Relaxed structures: Cmc21 Ag5SbS4(110) on R-3m Sb2Te3(0001)

1 cell of Ag5SbS4(110) on 4 of Sb2Te3(0001), with [1-10] along [10-10]; the film is strained by +1.8% and −0.2% in the plane and −0.8% along its normal. The learned potential PET-MAD placed the film on the substrate, for up to three pairs of terminations. DFT then relaxed up to 6 Å on each side of the interface, with the rest of the substrate held and the rest of the film rigid, and the same atoms of each slab alone.

The interface (40 Ag, 32 S, 32 Sb and 36 Te atoms), relaxed in r2SCAN+rVV10:
140
Lattice="0 7.4168 0 -8.5641 0 0 0 0 71.68" pbc="T T F"
Te -8.559 0 7.13
Te -4.277 0 7.13
Te -6.418 3.709 7.13
Te -2.136 3.709 7.13
Sb -6.419 1.239 8.821
Sb -2.137 1.239 8.821
Sb -8.56 4.948 8.821
Sb -4.278 4.948 8.821
Te -8.562 2.474 10.793
Te -4.28 2.474 10.793
Te -6.421 6.183 10.793
Te -2.139 6.183 10.793
Sb -4.282 0 12.761
Sb 0 0 12.761
Sb -6.423 3.708 12.761
Sb -2.141 3.708 12.761
Te -6.423 1.236 14.462
Te -2.141 1.236 14.462
Te -4.282 4.944 14.462
Te 0 4.944 14.462
Te -4.282 2.472 17.491
Te 0 2.472 17.491
Te -6.423 6.181 17.491
Te -2.141 6.181 17.491
Sb -4.282 0 19.192
Sb 0 0 19.192
Sb -6.423 3.708 19.192
Sb -2.141 3.708 19.192
Te -6.423 1.236 21.166
Te -2.141 1.236 21.166
Te -4.282 4.944 21.166
Te 0 4.944 21.166
Sb -4.282 2.472 23.14
Sb 0 2.472 23.14
Sb -6.423 6.181 23.14
Sb -2.141 6.181 23.14
Te -4.282 0 24.841
Te 0 0 24.841
Te -6.423 3.708 24.841
Te -2.141 3.708 24.841
Te -6.423 1.236 27.87
Te -2.141 1.236 27.87
Te -4.282 4.944 27.87
Te 0 4.944 27.87
Sb -4.282 2.472 29.571
Sb 0 2.472 29.571
Sb -6.423 6.181 29.571
Sb -2.141 6.181 29.571
Te -4.291 0.013 31.542
Te -6.414 3.703 31.55
Te -2.155 3.695 31.557
Te -8.563 7.415 31.566
Sb -6.431 1.253 33.516
Sb -4.286 4.926 33.522
Sb -0.044 4.927 33.539
Sb -2.135 1.235 33.561
Te -4.263 2.515 35.226
Te -2.117 6.145 35.248
Te -6.475 6.175 35.204
Te -0.019 2.458 35.252
S -4.117 0.197 37.829
Ag -5.131 5.419 37.783
S -6.126 3.284 38.208
Ag -4.049 2.431 39.307
Ag -2.818 6.409 39.368
Ag -5.633 0.072 39.798
Sb -7.579 3.774 40.063
S -2.33 2.306 41.161
S -6.186 5.416 41.285
Ag -8.149 7.306 41.299
S -6.696 1.885 41.421
S -1.669 6.069 41.413
Ag -4.047 4.136 41.576
Sb -3.219 0.357 42.376
Ag -1.474 3.993 43.011
Ag -8.323 1.719 43.417
Ag -6.929 5.771 43.708
Ag -5.579 2.78 43.751
S -1.835 0.655 44.382
S -3.945 4.593 44.361
S -6.116 0.471 44.805
S -8.212 3.941 44.78
Ag -1.283 5.754 45.417
Ag -2.789 2.747 45.513
Ag -4.05 6.851 45.843
Ag -5.582 4.379 46.255
Sb -7.589 0.775 46.741
Ag -8.303 4.289 47.471
S -6.128 2.416 47.844
S -2.378 6.525 47.751
S -1.831 2.926 47.86
S -6.677 6.231 47.951
Ag -4.034 1.028 48.193
Sb -3.296 4.564 48.961
Ag -1.355 0.964 49.473
Ag -8.358 5.884 49.838
Ag -7.038 2.64 50.205
Ag -5.579 7.015 50.278
S -3.945 1.411 50.888
S -1.835 4.889 50.909
S -8.212 0.759 51.307
S -6.116 4.706 51.333
Ag -1.283 2.572 51.945
Ag -2.789 6.982 52.04
Ag -4.05 3.669 52.371
Ag -5.582 1.197 52.782
Sb -7.589 5.01 53.268
Ag -8.303 1.107 53.999
S -2.378 3.343 54.279
S -6.128 6.651 54.372
S -1.831 7.16 54.388
S -6.677 3.049 54.478
Ag -4.034 5.263 54.721
Sb -3.296 1.382 55.489
Ag -1.355 5.199 56.001
Ag -8.358 2.702 56.366
Ag -7.038 6.875 56.733
Ag -5.579 3.833 56.806
S -1.835 1.708 57.437
S -3.945 5.646 57.416
S -8.212 4.994 57.835
S -6.116 1.524 57.861
Ag -1.283 6.807 58.473
Ag -2.789 3.8 58.568
Ag -4.04 0.434 58.799
Ag -5.71 5.545 59.252
Sb -7.53 1.775 59.843
Ag -8.352 5.44 60.552
S -2.431 0.26 60.82
Ag -3.92 2.233 60.95
S -6.008 3.472 60.883
S -1.903 4.121 60.953
S -6.633 7.246 61.077
Sb -3.284 5.781 62.171
Ag -1.395 2.046 62.482
Ag -7.142 2.898 62.896
Ag -8.332 7.159 62.907
S -1.837 6.275 64.041
Ag -0.844 4.146 64.333
S -8.506 1.963 64.562

The strained slab of Cmc21 Ag5SbS4(110) alone (40 Ag, 32 S and 8 Sb atoms), relaxed in r2SCAN+rVV10:
80
Lattice="0 7.4168 0 -8.5641 0 0 0 0 40.32" pbc="T T F"
S -4.208 0.13 6.743
Ag -5.085 5.354 6.953
S -6.098 3.245 7.23
Ag -4.033 2.32 8.34
Ag -2.837 6.588 8.392
Ag -5.675 0.059 8.798
Sb -7.543 3.746 9.089
S -2.32 2.302 10.211
S -6.172 5.393 10.329
S -1.692 6.09 10.415
Ag -8.141 7.28 10.378
S -6.678 1.856 10.461
Ag -4.045 4.101 10.582
Sb -3.219 0.359 11.434
Ag -1.489 4.024 12.062
Ag -8.324 1.743 12.451
Ag -5.568 2.782 12.795
Ag -6.895 5.759 12.76
S -1.824 0.656 13.426
S -3.935 4.595 13.405
S -6.105 0.473 13.85
S -8.201 3.942 13.824
Ag -1.272 5.756 14.462
Ag -2.778 2.749 14.557
Ag -4.04 6.852 14.887
Ag -5.571 4.38 15.299
Sb -7.578 0.777 15.785
Ag -8.292 4.29 16.516
S -2.368 6.527 16.796
S -6.117 2.418 16.889
S -1.82 2.927 16.905
S -6.667 6.233 16.995
Ag -4.023 1.03 17.238
Sb -3.285 4.565 18.006
Ag -1.344 0.965 18.518
Ag -8.347 5.885 18.883
Ag -7.028 2.641 19.25
Ag -5.568 7.017 19.323
S -3.935 1.413 19.933
S -1.824 4.891 19.954
S -8.201 0.76 20.352
S -6.105 4.708 20.378
Ag -1.272 2.574 20.99
Ag -2.778 6.984 21.085
Ag -4.04 3.67 21.415
Ag -5.571 1.198 21.827
Sb -7.578 5.012 22.313
Ag -8.292 1.108 23.043
S -2.368 3.345 23.324
S -6.117 6.653 23.417
S -1.82 7.162 23.433
S -6.667 3.051 23.523
Ag -4.023 5.265 23.766
Sb -3.285 1.383 24.533
Ag -1.344 5.2 25.045
Ag -8.347 2.703 25.41
Ag -7.028 6.876 25.778
Ag -5.568 3.835 25.851
S -1.824 1.709 26.482
S -3.935 5.648 26.461
S -6.105 1.526 26.905
S -8.201 4.995 26.88
Ag -1.272 6.809 27.517
Ag -2.778 3.802 27.613
Ag -4.03 0.436 27.844
Ag -5.7 5.547 28.297
Sb -7.52 1.776 28.887
Ag -8.341 5.441 29.597
S -2.42 0.261 29.865
S -5.997 3.474 29.928
Ag -3.909 2.234 29.994
S -1.893 4.122 29.997
S -6.622 7.247 30.121
Sb -3.273 5.782 31.216
Ag -1.384 2.047 31.527
Ag -7.131 2.9 31.941
Ag -8.321 7.16 31.951
S -1.826 6.277 33.086
Ag -0.833 4.148 33.378
S -8.496 1.964 33.607
